Relaxed structures: Cmcm TiSi2(010) on R-3c InF3(11-20)

7 cells of TiSi2(010) on 2 of InF3(11-20), with [20-1] along [2-201]; the film is strained by +2.1% and −3.0% in the plane and +0.6% along its normal. The learned potential PET-MAD placed the film on the substrate, for up to three pairs of terminations. DFT then relaxed up to 6 Å on each side of the interface, with the rest of the substrate held and the rest of the film rigid, and the same atoms of each slab alone.

The interface (96 F, 32 In, 56 Si and 28 Ti atoms), relaxed in r2SCAN+rVV10:
212
Lattice="1.2503 7.5689 0 -11.4923 0 0 0 0 48" pbc="T T F"
F -7.961 0.506 7.078
F -2.215 0.506 7.078
F -8.726 3.134 7.194
F -2.98 3.134 7.194
F -7.684 5.659 8.245
F -1.938 5.659 8.245
In -8.167 3.781 8.922
In -2.421 3.781 8.922
In -7.203 7.566 8.868
In -1.457 7.566 8.868
F -8.274 1.873 9.778
F -2.528 1.873 9.778
F -9.9 4.413 9.845
F -4.154 4.413 9.845
F -5.463 6.965 9.81
F 0.283 6.965 9.81
F -6.917 4.265 10.504
F -1.17 4.265 10.504
F -8.457 7.103 10.456
F -2.711 7.103 10.456
F -11.173 1.905 10.702
F -5.427 1.905 10.702
In -11.457 0.006 11.5
In -5.71 0.006 11.5
In -5.159 3.791 11.53
In 0.587 3.791 11.53
F -4.81 5.687 12.293
F 0.936 5.687 12.293
F -7.508 0.559 12.4
F -1.762 0.559 12.4
F -9.092 3.23 12.393
F -3.346 3.23 12.393
F -10.377 0.599 13.155
F -4.631 0.599 13.155
F -6.223 3.182 13.183
F -0.477 3.182 13.183
F -7.681 5.677 13.27
F -1.935 5.677 13.27
In -8.619 0 14.075
In -2.873 0 14.075
In -7.994 3.784 14.075
In -2.248 3.784 14.075
F -8.307 1.892 14.881
F -2.561 1.892 14.881
F -9.787 4.384 14.943
F -4.041 4.384 14.943
F -5.576 6.969 14.943
F 0.17 6.969 14.943
F -6.914 4.384 15.748
F -1.168 4.384 15.748
F -8.449 6.969 15.748
F -2.703 6.969 15.748
F -5.434 1.892 15.811
F 0.313 1.892 15.811
In -5.746 0 16.616
In 0 0 16.616
In -5.121 3.784 16.616
In 0.625 3.784 16.616
F -4.808 5.677 17.422
F 0.938 5.677 17.422
F -7.539 0.6 17.484
F -1.793 0.6 17.484
F -9.074 3.185 17.484
F -3.328 3.185 17.484
F -10.412 0.6 18.29
F -4.666 0.6 18.29
F -6.201 3.185 18.29
F -0.455 3.185 18.29
F -7.681 5.677 18.352
F -1.935 5.677 18.352
In -8.619 0 19.158
In -2.873 0 19.158
In -7.994 3.784 19.158
In -2.248 3.784 19.158
F -8.307 1.892 19.963
F -2.561 1.892 19.963
F -9.787 4.384 20.026
F -4.041 4.384 20.026
F -5.576 6.969 20.026
F 0.17 6.969 20.026
F -6.914 4.384 20.831
F -1.168 4.384 20.831
F -8.449 6.969 20.831
F -2.703 6.969 20.831
F -5.434 1.892 20.894
F 0.313 1.892 20.894
In -5.746 0 21.699
In 0 0 21.699
In -5.121 3.784 21.699
In 0.625 3.784 21.699
F -7.616 0.438 22.529
F -1.756 0.762 22.506
F -9.067 3.195 22.549
F -4.876 5.695 22.536
F 0.856 5.693 22.469
F -3.322 3.272 22.656
F -4.795 0.891 23.307
F -6.173 3.162 23.34
F -0.427 3.465 23.524
F -2.41 6.026 23.554
F -7.539 5.385 23.7
F -9.149 7.538 23.688
In -2.989 0.415 24.136
In -7.998 3.392 24.331
In -2.413 4.126 24.306
In -6.874 7.234 24.369
F -0.219 6.765 24.752
F -9.638 2.146 24.92
F -7.252 1.446 24.989
F -2.005 2.121 24.96
F -9.812 4.604 25.128
F -5.139 6.58 25.344
F -4.132 3.872 25.431
In -9.904 6.635 25.596
F -1.049 4.574 25.813
F -3.895 0.319 25.941
In 0.233 2.965 25.923
F -7.928 6.591 26.036
F -7.093 3.817 26.116
F 0.11 0.96 26.37
In -5.315 3.064 27.038
In -4.407 7.416 27.147
F -9.957 3.482 27.533
F -8.302 0.696 27.62
F -1.244 2.749 27.571
F -2.959 5.651 27.567
F 0.868 6.298 27.554
F -5.683 5.309 27.671
Ti -8.461 0.468 29.414
Ti -5.085 1.526 29.44
Ti -1.536 2.585 29.426
Ti -9.642 3.654 29.431
Ti -2.692 5.807 29.429
Ti 0.776 6.856 29.422
Ti -6.082 4.811 29.511
Si -2.761 0.426 29.892
Si -10.777 1.46 30.02
Si -7.329 2.659 29.99
Si -3.822 3.631 30.015
Si -8.402 5.831 29.99
Si -0.414 4.747 30.066
Si -4.959 6.948 30.108
Si -1.037 0.946 31.536
Si -9.047 2.054 31.564
Si -5.586 3.125 31.555
Si -2.126 4.199 31.603
Si -10.14 5.286 31.554
Si -6.706 6.374 31.615
Si -3.19 7.462 31.561
Ti -6.76 0.975 32.209
Ti -3.3 2.039 32.199
Ti 0.165 3.114 32.21
Ti -7.871 4.21 32.22
Ti -4.402 5.292 32.23
Ti -0.936 6.36 32.216
Ti -8.987 7.458 32.214
Si -8.498 0.424 34.182
Si -2.742 0.421 34.229
Si -10.779 1.502 34.232
Si -5.029 1.503 34.176
Si -7.316 2.583 34.232
Si -1.564 2.582 34.179
Si -9.6 3.665 34.179
Si -3.853 3.668 34.23
Si -6.136 4.748 34.18
Si -0.387 4.746 34.23
Si -8.423 5.827 34.231
Si -2.673 5.828 34.18
Si -4.957 6.909 34.232
Si 0.788 6.908 34.18
Ti -1.015 0.963 36.181
Ti -9.045 2.044 36.181
Ti -5.583 3.125 36.181
Ti -2.121 4.207 36.181
Ti -10.151 5.288 36.181
Ti -6.689 6.369 36.181
Ti -3.227 7.45 36.181
Si -6.762 0.962 36.821
Si -3.3 2.044 36.821
Si 0.162 3.125 36.821
Si -7.868 4.206 36.821
Si -4.406 5.288 36.821
Si -0.944 6.369 36.821
Si -8.974 7.45 36.821
Si -8.495 0.419 38.397
Si -5.033 1.5 38.397
Si -1.571 2.582 38.397
Si -9.601 3.663 38.397
Si -6.139 4.744 38.397
Si -2.676 5.825 38.397
Si 0.786 6.907 38.397
Ti -2.747 0.418 38.94
Ti -10.778 1.499 38.94
Ti -7.315 2.581 38.94
Ti -3.853 3.662 38.94
Ti -0.391 4.743 38.94
Ti -8.421 5.824 38.94
Ti -4.959 6.906 38.94
Si -6.768 0.962 40.983
Si -1.018 0.959 40.951
Si -9.048 2.041 40.951
Si -3.306 2.043 40.983
Si -5.586 3.122 40.951
Si 0.156 3.124 40.983
Si -7.874 4.205 40.983
Si -2.124 4.203 40.951
Si -10.154 5.285 40.951
Si -4.412 5.287 40.983
Si -6.692 6.366 40.951
Si -0.949 6.368 40.983
Si -8.98 7.449 40.983
Si -3.23 7.447 40.951

The strained slab of Cmcm TiSi2(010) alone (56 Si and 28 Ti atoms), relaxed in r2SCAN+rVV10:
84
Lattice="1.2503 7.5689 0 -11.4923 0 0 0 0 25.6" pbc="T T F"
Ti -8.479 0.4 7.072
Ti -5.017 1.482 7.072
Ti -1.554 2.563 7.072
Ti -9.585 3.644 7.072
Ti -6.122 4.725 7.072
Ti -2.66 5.807 7.072
Ti 0.802 6.888 7.072
Si -2.732 0.4 7.314
Si -10.763 1.482 7.314
Si -7.301 2.563 7.314
Si -3.838 3.644 7.314
Si -0.376 4.725 7.314
Si -8.406 5.807 7.314
Si -4.944 6.888 7.314
Si -1.001 0.941 9.015
Si -9.031 2.022 9.015
Si -5.569 3.104 9.015
Si -2.107 4.185 9.015
Si -10.137 5.266 9.015
Si -6.675 6.347 9.015
Si -3.213 7.429 9.015
Ti -6.747 0.941 9.725
Ti -3.285 2.023 9.725
Ti 0.177 3.104 9.725
Ti -7.853 4.185 9.725
Ti -4.391 5.266 9.725
Ti -0.929 6.348 9.725
Ti -8.959 7.429 9.725
Si -8.479 0.403 11.676
Si -2.732 0.401 11.725
Si -10.762 1.482 11.725
Si -5.017 1.484 11.676
Si -7.3 2.564 11.725
Si -1.555 2.566 11.676
Si -9.585 3.647 11.676
Si -3.838 3.645 11.725
Si -6.123 4.728 11.676
Si -0.376 4.726 11.725
Si -8.406 5.808 11.725
Si -2.661 5.809 11.676
Si -4.944 6.889 11.725
Si 0.801 6.891 11.676
Ti -1.002 0.944 13.687
Ti -9.032 2.026 13.687
Ti -5.57 3.107 13.687
Ti -2.108 4.188 13.687
Ti -10.138 5.269 13.687
Ti -6.676 6.351 13.687
Ti -3.214 7.432 13.687
Si -6.749 0.944 14.326
Si -3.287 2.025 14.326
Si 0.175 3.106 14.326
Si -7.855 4.188 14.326
Si -4.393 5.269 14.326
Si -0.931 6.35 14.326
Si -8.961 7.432 14.326
Si -8.482 0.401 15.903
Si -5.02 1.482 15.903
Si -1.558 2.563 15.903
Si -9.588 3.644 15.903
Si -6.126 4.726 15.903
Si -2.663 5.807 15.903
Si 0.799 6.888 15.903
Ti -2.734 0.4 16.446
Ti -10.765 1.481 16.446
Ti -7.303 2.562 16.446
Ti -3.84 3.643 16.446
Ti -0.378 4.725 16.446
Ti -8.408 5.806 16.446
Ti -4.946 6.887 16.446
Si -6.755 0.943 18.488
Si -1.005 0.941 18.457
Si -9.035 2.022 18.457
Si -3.293 2.024 18.488
Si -5.573 3.104 18.457
Si 0.169 3.105 18.488
Si -7.861 4.187 18.488
Si -2.111 4.185 18.457
Si -10.141 5.266 18.457
Si -4.399 5.268 18.488
Si -6.679 6.347 18.457
Si -0.936 6.349 18.488
Si -8.967 7.431 18.488
Si -3.217 7.429 18.457

The interface (96 F, 32 In, 56 Si and 28 Ti atoms), relaxed in r2SCAN+rVV10:
212
Lattice="1.2503 7.5689 0 -11.4923 0 0 0 0 48" pbc="T T F"
F -7.961 0.506 6.835
F -2.215 0.506 6.835
F -8.726 3.134 6.951
F -2.98 3.134 6.951
F -7.684 5.659 8.001
F -1.938 5.659 8.001
In -7.203 7.566 8.625
In -1.457 7.566 8.625
In -8.167 3.781 8.679
In -2.421 3.781 8.679
F -8.274 1.873 9.535
F -2.528 1.873 9.535
F -9.9 4.413 9.602
F -4.154 4.413 9.602
F -5.463 6.965 9.567
F 0.283 6.965 9.567
F -8.457 7.103 10.212
F -2.711 7.103 10.212
F -6.917 4.265 10.261
F -1.17 4.265 10.261
F -11.173 1.905 10.459
F -5.427 1.905 10.459
In -11.457 0.006 11.257
In -5.71 0.006 11.257
In -5.159 3.791 11.287
In 0.587 3.791 11.287
F -4.81 5.687 12.05
F 0.936 5.687 12.05
F -9.092 3.23 12.15
F -3.346 3.23 12.15
F -7.508 0.559 12.157
F -1.762 0.559 12.157
F -10.377 0.599 12.912
F -4.631 0.599 12.912
F -6.223 3.182 12.94
F -0.477 3.182 12.94
F -7.681 5.677 13.026
F -1.935 5.677 13.026
In -8.619 0 13.832
In -2.873 0 13.832
In -7.994 3.784 13.832
In -2.248 3.784 13.832
F -8.307 1.892 14.637
F -2.561 1.892 14.637
F -9.787 4.384 14.7
F -4.041 4.384 14.7
F -5.576 6.969 14.7
F 0.17 6.969 14.7
F -6.914 4.384 15.505
F -1.168 4.384 15.505
F -8.449 6.969 15.505
F -2.703 6.969 15.505
F -5.434 1.892 15.568
F 0.313 1.892 15.568
In -5.746 0 16.373
In 0 0 16.373
In -5.121 3.784 16.373
In 0.625 3.784 16.373
F -7.539 0.6 17.241
F -1.793 0.6 17.241
F -9.074 3.185 17.241
F -3.328 3.185 17.241
F -4.808 5.677 17.179
F 0.938 5.677 17.179
F -10.412 0.6 18.047
F -4.666 0.6 18.047
F -6.201 3.185 18.047
F -0.455 3.185 18.047
F -7.681 5.677 18.109
F -1.935 5.677 18.109
In -8.619 0 18.915
In -2.873 0 18.915
In -7.994 3.784 18.915
In -2.248 3.784 18.915
F -8.307 1.892 19.72
F -2.561 1.892 19.72
F -9.787 4.384 19.783
F -4.041 4.384 19.783
F -5.576 6.969 19.783
F 0.17 6.969 19.783
F -6.914 4.384 20.588
F -1.168 4.384 20.588
F -8.449 6.969 20.588
F -2.703 6.969 20.588
F -5.434 1.892 20.651
F 0.313 1.892 20.651
In -5.746 0 21.456
In 0 0 21.456
In -5.121 3.784 21.456
In 0.625 3.784 21.456
F -3.272 3.266 22.233
F -4.8 5.672 22.231
F -9.059 3.245 22.333
F 0.932 5.673 22.257
F -7.477 0.559 22.423
F -1.712 0.675 22.475
F -10.306 0.533 23.046
F -4.628 0.714 23.026
F -0.432 3.145 23.099
F -1.86 5.829 23.108
F -7.588 5.55 23.181
F -6.035 3.259 23.364
In -2.159 3.934 23.847
In -2.928 0.112 24.071
In -8.129 3.778 24.103
In -7.342 7.451 24.051
F -8.435 1.832 24.733
F -3.16 2.2 24.736
F -3.931 4.712 24.656
F -0.019 6.966 25.029
F -9.899 4.126 25.1
F -5.72 6.875 25.184
F -8.661 6.634 25.397
F 0.016 1.677 25.471
In -5.006 3.322 25.629
F -1.279 4.247 25.633
F -2.984 7.242 25.559
F -6.887 4.219 25.691
F -6.101 1.695 25.955
In -10.181 7.406 26.618
In 0.41 3.36 26.688
In -4.639 7.369 26.966
F -3.787 2.38 27.234
F -4.793 4.847 27.21
F -1.303 6.493 27.311
F -9.412 2.258 27.644
F -10.443 5.285 27.571
F -6.925 6.623 27.694
Si -1.496 6.431 28.938
Si -3.832 2.078 28.97
Si -4.839 5.234 28.996
Si -0.434 3.156 29.117
Si -9.554 7.552 29.122
Si -7.244 1.065 29.518
Si -8.332 4.288 29.524
Ti -7.169 6.451 29.638
Ti -9.554 2.13 29.739
Ti -3.775 7.467 29.743
Ti -1.57 1.008 29.85
Ti 0.814 5.341 29.77
Ti -6.059 3.183 29.889
Ti -2.617 4.221 29.865
Si 0.198 1.549 31.746
Si -8.951 5.881 31.744
Si -5.479 6.945 31.747
Si -9.02 0.463 31.763
Si -3.267 0.461 31.76
Si -5.539 1.54 31.802
Si -7.83 2.638 31.782
Si -2.087 2.622 31.819
Si -10.13 3.709 31.777
Si -4.362 3.711 31.787
Si -6.658 4.811 31.791
Si -0.904 4.787 31.764
Si -3.187 5.874 31.787
Si 0.261 6.948 31.781
Ti -7.286 0.998 33.784
Ti -3.819 2.081 33.822
Ti -0.352 3.169 33.809
Ti -8.386 4.261 33.789
Ti -4.924 5.336 33.81
Ti -1.468 6.415 33.806
Ti -9.489 7.499 33.794
Si -1.535 1.008 34.411
Si -9.565 2.089 34.411
Si -6.103 3.17 34.411
Si -2.641 4.252 34.411
Si 0.821 5.333 34.411
Si -7.209 6.414 34.411
Si -3.747 7.495 34.411
Si -3.265 0.464 35.962
Si 0.197 1.546 35.962
Si -7.833 2.627 35.962
Si -4.371 3.708 35.962
Si -0.909 4.789 35.962
Si -8.939 5.871 35.962
Si -5.477 6.952 35.962
Ti -9.01 0.463 36.562
Ti -5.548 1.544 36.562
Ti -2.086 2.626 36.562
Ti -10.116 3.707 36.562
Ti -6.654 4.788 36.562
Ti -3.191 5.87 36.562
Ti 0.271 6.951 36.562
Si -7.279 1.011 38.545
Si -3.817 2.093 38.545
Si -0.355 3.174 38.545
Si -8.385 4.255 38.545
Si -4.923 5.337 38.545
Si -1.461 6.418 38.545
Si -9.491 7.499 38.545
Si -1.531 1.008 38.597
Si -9.561 2.09 38.597
Si -6.099 3.171 38.597
Si -2.637 4.252 38.597
Si 0.825 5.333 38.597
Si -7.205 6.415 38.597
Si -3.743 7.496 38.597
Ti -3.264 0.469 40.537
Ti 0.198 1.55 40.537
Ti -7.832 2.631 40.537
Ti -4.37 3.712 40.537
Ti -0.908 4.794 40.537
Ti -8.938 5.875 40.537
Ti -5.476 6.956 40.537
Si -9.009 0.468 41.151
Si -5.547 1.549 41.151
Si -2.085 2.63 41.151
Si -10.115 3.712 41.151
Si -6.653 4.793 41.151
Si -3.191 5.874 41.151
Si 0.271 6.955 41.151

The strained slab of Cmcm TiSi2(010) alone (56 Si and 28 Ti atoms), relaxed in r2SCAN+rVV10:
84
Lattice="1.2503 7.5689 0 -11.4923 0 0 0 0 25.6" pbc="T T F"
Si -7.285 0.991 6.964
Si -3.822 2.072 6.964
Si -0.36 3.154 6.964
Si -8.39 4.235 6.964
Si -4.928 5.316 6.964
Si -1.466 6.397 6.964
Si -9.496 7.478 6.964
Ti -1.538 0.991 7.445
Ti -9.569 2.072 7.445
Ti -6.106 3.154 7.445
Ti -2.644 4.235 7.445
Ti 0.818 5.316 7.445
Ti -7.212 6.397 7.445
Ti -3.75 7.479 7.445
Si -9.016 0.45 9.431
Si -3.27 0.451 9.393
Si -5.554 1.532 9.431
Si 0.193 1.532 9.393
Si -7.838 2.613 9.393
Si -2.091 2.613 9.431
Si -10.122 3.694 9.431
Si -4.375 3.694 9.393
Si -6.659 4.775 9.431
Si -0.913 4.776 9.393
Si -8.944 5.857 9.393
Si -3.197 5.857 9.431
Si -5.481 6.939 9.393
Si 0.265 6.938 9.431
Ti -7.285 0.992 11.405
Ti -3.823 2.073 11.405
Ti -0.361 3.155 11.405
Ti -8.391 4.236 11.405
Ti -4.929 5.317 11.405
Ti -1.467 6.398 11.405
Ti -9.497 7.48 11.405
Si -1.539 0.993 12.029
Si -9.569 2.074 12.029
Si -6.107 3.155 12.029
Si -2.645 4.236 12.029
Si 0.817 5.318 12.029
Si -7.213 6.399 12.029
Si -3.751 7.48 12.029
Si -3.269 0.449 13.58
Si 0.193 1.53 13.58
Si -7.837 2.611 13.58
Si -4.375 3.693 13.58
Si -0.913 4.774 13.58
Si -8.943 5.855 13.58
Si -5.481 6.937 13.58
Ti -9.014 0.448 14.18
Ti -5.552 1.529 14.18
Ti -2.09 2.611 14.18
Ti -10.12 3.692 14.18
Ti -6.658 4.773 14.18
Ti -3.196 5.854 14.18
Ti 0.266 6.936 14.18
Si -7.284 0.996 16.163
Si -1.536 0.993 16.215
Si -9.566 2.074 16.215
Si -3.822 2.078 16.163
Si -6.104 3.156 16.215
Si -0.359 3.159 16.163
Si -8.39 4.24 16.163
Si -2.642 4.237 16.215
Si -4.928 5.321 16.163
Si 0.821 5.318 16.215
Si -7.21 6.399 16.215
Si -1.465 6.403 16.163
Si -9.495 7.484 16.163
Si -3.747 7.481 16.215
Ti -3.268 0.453 18.155
Ti 0.194 1.535 18.155
Ti -7.836 2.616 18.155
Ti -4.374 3.697 18.155
Ti -0.912 4.779 18.155
Ti -8.942 5.86 18.155
Ti -5.48 6.941 18.155
Si -9.013 0.452 18.769
Si -5.551 1.534 18.769
Si -2.089 2.615 18.769
Si -10.119 3.696 18.769
Si -6.657 4.777 18.769
Si -3.195 5.859 18.769
Si 0.267 6.94 18.769

The interface (96 F, 32 In, 56 Si and 28 Ti atoms), relaxed in r2SCAN+rVV10:
212
Lattice="1.2503 7.5689 0 -11.4923 0 0 0 0 48" pbc="T T F"
F -7.961 0.506 6.899
F -2.215 0.506 6.899
F -8.726 3.134 7.015
F -2.98 3.134 7.015
F -7.684 5.659 8.066
F -1.938 5.659 8.066
In -8.167 3.781 8.743
In -2.421 3.781 8.743
In -7.203 7.566 8.69
In -1.457 7.566 8.69
F -8.274 1.873 9.6
F -2.528 1.873 9.6
F -5.463 6.965 9.631
F 0.283 6.965 9.631
F -9.9 4.413 9.667
F -4.154 4.413 9.667
F -6.917 4.265 10.325
F -1.17 4.265 10.325
F -8.457 7.103 10.277
F -2.711 7.103 10.277
F -11.173 1.905 10.524
F -5.427 1.905 10.524
In -11.457 0.006 11.322
In -5.71 0.006 11.322
In -5.159 3.791 11.351
In 0.587 3.791 11.351
F -4.81 5.687 12.115
F 0.936 5.687 12.115
F -7.508 0.559 12.221
F -1.762 0.559 12.221
F -9.092 3.23 12.214
F -3.346 3.23 12.214
F -10.377 0.599 12.977
F -4.631 0.599 12.977
F -6.223 3.182 13.005
F -0.477 3.182 13.005
F -7.681 5.677 13.091
F -1.935 5.677 13.091
In -8.619 0 13.897
In -2.873 0 13.897
In -7.994 3.784 13.897
In -2.248 3.784 13.897
F -8.307 1.892 14.702
F -2.561 1.892 14.702
F -9.787 4.384 14.765
F -4.041 4.384 14.765
F -5.576 6.969 14.765
F 0.17 6.969 14.765
F -5.434 1.892 15.633
F 0.313 1.892 15.633
F -6.914 4.384 15.57
F -1.168 4.384 15.57
F -8.449 6.969 15.57
F -2.703 6.969 15.57
In -5.746 0 16.438
In 0 0 16.438
In -5.121 3.784 16.438
In 0.625 3.784 16.438
F -4.808 5.677 17.244
F 0.938 5.677 17.244
F -7.539 0.6 17.306
F -1.793 0.6 17.306
F -9.074 3.185 17.306
F -3.328 3.185 17.306
F -10.412 0.6 18.111
F -4.666 0.6 18.111
F -6.201 3.185 18.111
F -0.455 3.185 18.111
F -7.681 5.677 18.174
F -1.935 5.677 18.174
In -8.619 0 18.979
In -2.873 0 18.979
In -7.994 3.784 18.979
In -2.248 3.784 18.979
F -8.307 1.892 19.785
F -2.561 1.892 19.785
F -9.787 4.384 19.847
F -4.041 4.384 19.847
F -5.576 6.969 19.847
F 0.17 6.969 19.847
F -5.434 1.892 20.715
F 0.313 1.892 20.715
F -6.914 4.384 20.653
F -1.168 4.384 20.653
F -8.449 6.969 20.653
F -2.703 6.969 20.653
In -5.746 0 21.521
In 0 0 21.521
In -5.121 3.784 21.521
In 0.625 3.784 21.521
F -9.038 3.142 22.252
F -3.299 3.142 22.264
F -10.522 5.663 22.313
F -4.778 5.663 22.313
F -1.697 0.545 22.59
F -7.448 0.554 22.579
F -4.59 0.545 23.169
F -10.355 0.574 23.166
F -0.469 3.15 23.167
F -6.21 3.177 23.183
F -7.662 5.719 23.295
F -1.884 5.71 23.312
In -8.045 3.784 23.93
In -2.287 3.776 23.934
In -8.637 0.009 24.209
In -1.612 7.565 24.23
F -9.928 4.244 24.671
F -4.138 4.3 24.709
F -8.454 1.98 24.893
F -2.692 1.971 24.892
F -5.764 7.069 25.409
F -0.021 7.024 25.471
F -7.055 4.431 25.624
F -1.284 4.393 25.631
F -5.726 1.834 25.823
F -8.546 7.095 25.837
F -2.806 7.123 25.846
F 0.071 1.757 25.889
In -5.257 3.734 26.343
In 0.504 3.666 26.345
In -5.736 0.012 27.014
F -10.089 5.281 27.124
In -10.195 7.47 27.091
F -4.518 5.412 27.166
F -4.17 2.635 27.87
F -9.864 2.605 27.962
F -6.664 3.612 28.067
F -0.837 3.567 28.064
Si -1.855 6.732 29.42
Si -7.566 6.817 29.452
Si -5.393 0.287 29.581
Si -11.261 0.395 29.676
Si -9.791 2.604 29.7
Si -4.148 2.569 29.662
Si -2.025 1.391 29.825
Si -0.805 3.54 29.804
Si -6.669 3.622 29.768
Si 0.336 5.787 29.84
Si -7.714 1.343 29.853
Si -3.087 4.726 29.868
Si -8.862 4.841 29.938
Si -5.381 5.761 29.938
Ti -5.939 1.989 31.623
Ti -9.5 0.872 31.695
Ti -2.518 3.07 31.799
Ti -10.588 4.124 31.763
Ti -7.088 5.217 31.809
Ti -3.634 6.312 31.787
Ti -0.171 7.384 31.759
Si -3.694 0.906 32.326
Si -5.93 7.412 32.325
Si -0.247 1.962 32.373
Si -8.271 3.023 32.371
Si -4.802 4.148 32.397
Si -1.361 5.233 32.362
Si -9.397 6.279 32.356
Si -5.441 0.359 33.908
Si -1.986 1.432 33.922
Si -10.012 2.511 33.931
Si -6.545 3.592 33.941
Si -3.072 4.678 33.944
Si 0.374 5.767 33.937
Si -7.654 6.855 33.908
Ti -11.188 0.356 34.544
Ti -7.725 1.437 34.544
Ti -4.263 2.518 34.544
Ti -0.801 3.6 34.544
Ti -8.831 4.681 34.544
Ti -5.369 5.762 34.544
Ti -1.907 6.843 34.544
Si -9.458 0.898 36.524
Si -3.714 0.898 36.544
Si -5.996 1.979 36.524
Si -0.252 1.979 36.544
Si -8.282 3.06 36.544
Si -2.534 3.061 36.524
Si -10.564 4.142 36.524
Si -4.82 4.141 36.544
Si -7.102 5.223 36.524
Si -1.358 5.223 36.544
Si -9.388 6.304 36.544
Si -3.64 6.304 36.524
Si -5.926 7.385 36.544
Si -0.178 7.386 36.524
Ti -5.442 0.356 38.494
Ti -1.98 1.437 38.494
Ti -10.01 2.518 38.494
Ti -6.548 3.6 38.494
Ti -3.086 4.681 38.494
Ti 0.376 5.762 38.494
Ti -7.654 6.844 38.494
Si -11.19 0.356 39.186
Si -7.728 1.438 39.186
Si -4.266 2.519 39.186
Si -0.803 3.6 39.186
Si -8.834 4.681 39.186
Si -5.372 5.763 39.186
Si -1.909 6.844 39.186
Si -9.46 0.896 40.895
Si -5.998 1.978 40.895
Si -2.536 3.059 40.895
Si -10.566 4.14 40.895
Si -7.104 5.221 40.895
Si -3.642 6.303 40.895
Si -0.18 7.384 40.895
Ti -3.714 0.896 41.127
Ti -0.252 1.977 41.127
Ti -8.282 3.058 41.127
Ti -4.819 4.139 41.127
Ti -1.357 5.221 41.127
Ti -9.388 6.302 41.127
Ti -5.926 7.383 41.127

The strained slab of Cmcm TiSi2(010) alone (56 Si and 28 Ti atoms), relaxed in r2SCAN+rVV10:
84
Lattice="1.2503 7.5689 0 -11.4923 0 0 0 0 25.6" pbc="T T F"
Si -5.45 0.35 6.998
Si -1.988 1.431 7
Si -10.018 2.512 6.998
Si -6.556 3.594 6.998
Si -3.093 4.675 6.998
Si 0.369 5.757 6.998
Si -7.662 6.838 7
Si -11.196 0.351 7.108
Si -7.734 1.432 7.107
Si -4.272 2.513 7.107
Si -0.809 3.593 7.107
Si -8.839 4.674 7.107
Si -5.377 5.756 7.107
Si -1.915 6.838 7.107
Ti -9.465 0.891 9.145
Ti -6.003 1.972 9.145
Ti -2.54 3.053 9.145
Ti -10.571 4.135 9.144
Ti -7.108 5.216 9.145
Ti -3.646 6.297 9.144
Ti -0.184 7.379 9.145
Si -3.718 0.891 9.655
Si -0.256 1.972 9.655
Si -8.287 3.053 9.654
Si -4.824 4.135 9.655
Si -1.362 5.216 9.655
Si -9.392 6.297 9.655
Si -5.93 7.378 9.655
Si -5.449 0.35 11.254
Si -1.987 1.431 11.254
Si -10.018 2.513 11.254
Si -6.556 3.594 11.254
Si -3.093 4.675 11.254
Si 0.369 5.756 11.254
Si -7.661 6.838 11.254
Ti -11.195 0.35 11.909
Ti -7.733 1.431 11.909
Ti -4.271 2.513 11.909
Ti -0.809 3.594 11.909
Ti -8.839 4.675 11.909
Ti -5.377 5.757 11.909
Ti -1.915 6.838 11.909
Si -9.466 0.892 13.889
Si -3.722 0.892 13.909
Si -6.004 1.974 13.889
Si -0.26 1.973 13.909
Si -8.29 3.055 13.909
Si -2.542 3.055 13.889
Si -10.572 4.136 13.889
Si -4.828 4.136 13.909
Si -7.11 5.217 13.889
Si -1.366 5.217 13.909
Si -9.396 6.298 13.909
Si -3.648 6.299 13.889
Si -5.934 7.38 13.909
Si -0.186 7.38 13.889
Ti -5.45 0.35 15.859
Ti -1.988 1.432 15.859
Ti -10.018 2.513 15.859
Ti -6.556 3.594 15.859
Ti -3.094 4.675 15.859
Ti 0.368 5.757 15.859
Ti -7.662 6.838 15.859
Si -11.198 0.351 16.551
Si -7.736 1.432 16.551
Si -4.274 2.513 16.551
Si -0.811 3.595 16.551
Si -8.842 4.676 16.551
Si -5.379 5.757 16.551
Si -1.917 6.838 16.551
Si -9.468 0.891 18.26
Si -6.006 1.972 18.26
Si -2.544 3.053 18.26
Si -10.574 4.135 18.26
Si -7.112 5.216 18.26
Si -3.65 6.297 18.26
Si -0.188 7.378 18.26
Ti -3.722 0.89 18.491
Ti -0.259 1.971 18.491
Ti -8.29 3.052 18.491
Ti -4.827 4.134 18.491
Ti -1.365 5.215 18.491
Ti -9.396 6.296 18.491
Ti -5.934 7.378 18.491
